Relaxed point defects in W2C (Pbcn)

Each is one defect in a periodic cell, named by the atoms that it adds and removes. Nearby atoms may have rearranged, and its site needn't be the most stable one. Unless it was free, the lattice is the bulk crystal's, which may come from another functional.

Nb in place of one W atom (C16NbW31), relaxed in PBEsol:
48
Lattice="-4.7114 6.0436 5.1832 -4.7114 6.0436 -5.1832 -4.7114 -6.0436 -5.1832" pbc="T T T"
W -8.26 -0.754 -7.343
W -8.22 2.288 -7.35
C -7.069 0.738 -6.482
C -9.422 3.762 -6.472
W -5.935 -3.75 -5.591
W -5.861 -0.745 -5.606
W -10.631 2.279 -5.601
W -5.913 2.276 -5.61
W -10.573 5.301 -5.605
W -5.878 5.285 -5.611
W -8.273 0.745 -4.767
W -8.217 3.763 -4.759
C -4.733 -3.733 -3.871
C -7.067 -0.732 -3.895
C -9.423 2.281 -3.888
C -4.713 2.288 -3.89
C -11.764 5.289 -3.879
C -7.067 5.31 -3.884
W -5.919 -2.266 -3.002
W -5.857 0.743 -3.022
W -10.626 3.755 -3.009
W -5.914 3.772 -3.012
W -10.563 6.776 -3.004
W -5.869 6.794 -3.006
W -8.277 -0.744 -2.186
W -3.561 -0.741 -2.174
W -8.201 2.29 -2.183
W -3.508 2.274 -2.174
W -8.275 5.296 -2.17
W -8.221 8.321 -2.171
C -7.053 0.736 -1.32
C -2.353 0.739 -1.293
C -9.421 3.751 -1.293
C -4.711 3.755 -1.295
C -7.068 6.779 -1.295
C -9.421 9.803 -1.3
W -5.908 2.277 -0.428
W -5.862 5.298 -0.424
Nb -8.286 0.738 0.414
W -3.562 0.743 0.421
W -8.229 3.78 0.43
W -3.503 3.766 0.421
W -8.269 6.789 0.421
W -8.209 9.797 0.418
C -4.716 2.282 1.296
C -7.061 5.311 1.298
W -5.923 3.758 2.17
W -5.856 6.783 2.178

Nb in place of one C atom (C15NbW32), relaxed in PBEsol:
48
Lattice="-4.7114 6.0436 5.1832 -4.7114 6.0436 -5.1832 -4.7114 -6.0436 -5.1832" pbc="T T T"
W -8.293 -0.833 -7.298
W -8.387 2.064 -7.11
C -7.022 0.639 -6.412
C -9.485 3.723 -6.431
W -5.989 -3.793 -5.585
W -5.917 2.248 -5.617
W -5.917 5.253 -5.631
W -5.867 -0.852 -5.542
W -10.757 2.328 -5.526
W -10.641 5.231 -5.542
W -8.269 3.756 -4.736
W -8.061 0.87 -4.579
C -4.76 2.216 -3.869
C -7.072 5.312 -3.906
C -7.063 -0.811 -3.846
C -9.451 2.283 -3.829
C -11.818 5.237 -3.83
W -5.958 3.731 -3.121
W -10.722 6.866 -3.038
W -5.89 6.85 -3.041
W -6.039 -2.358 -2.902
W -5.829 0.65 -2.948
W -10.649 3.732 -2.932
W -8.56 5.453 -2.451
W -8.302 -0.812 -2.167
W -8.271 8.233 -2.152
W -3.611 -0.796 -2.124
W -8.279 2.19 -2.074
W -3.593 2.286 -2.112
C -7.14 0.639 -1.258
C -2.429 0.732 -1.286
C -7.08 6.607 -1.297
C -9.442 9.768 -1.292
C -9.324 3.758 -1.182
C -5 3.873 -1.207
W -7.145 4.29 -0.764
W -5.881 2.057 -0.444
W -5.404 5.788 -0.123
W -8.399 0.545 0.442
W -3.577 0.774 0.405
W -3.553 3.742 0.41
W -8.262 6.765 0.449
W -8.267 9.749 0.462
Nb -8.511 3.187 0.942
C -4.757 2.283 1.308
C -7.163 5.188 1.25
W -5.954 3.773 2.165
W -5.923 6.819 2.245
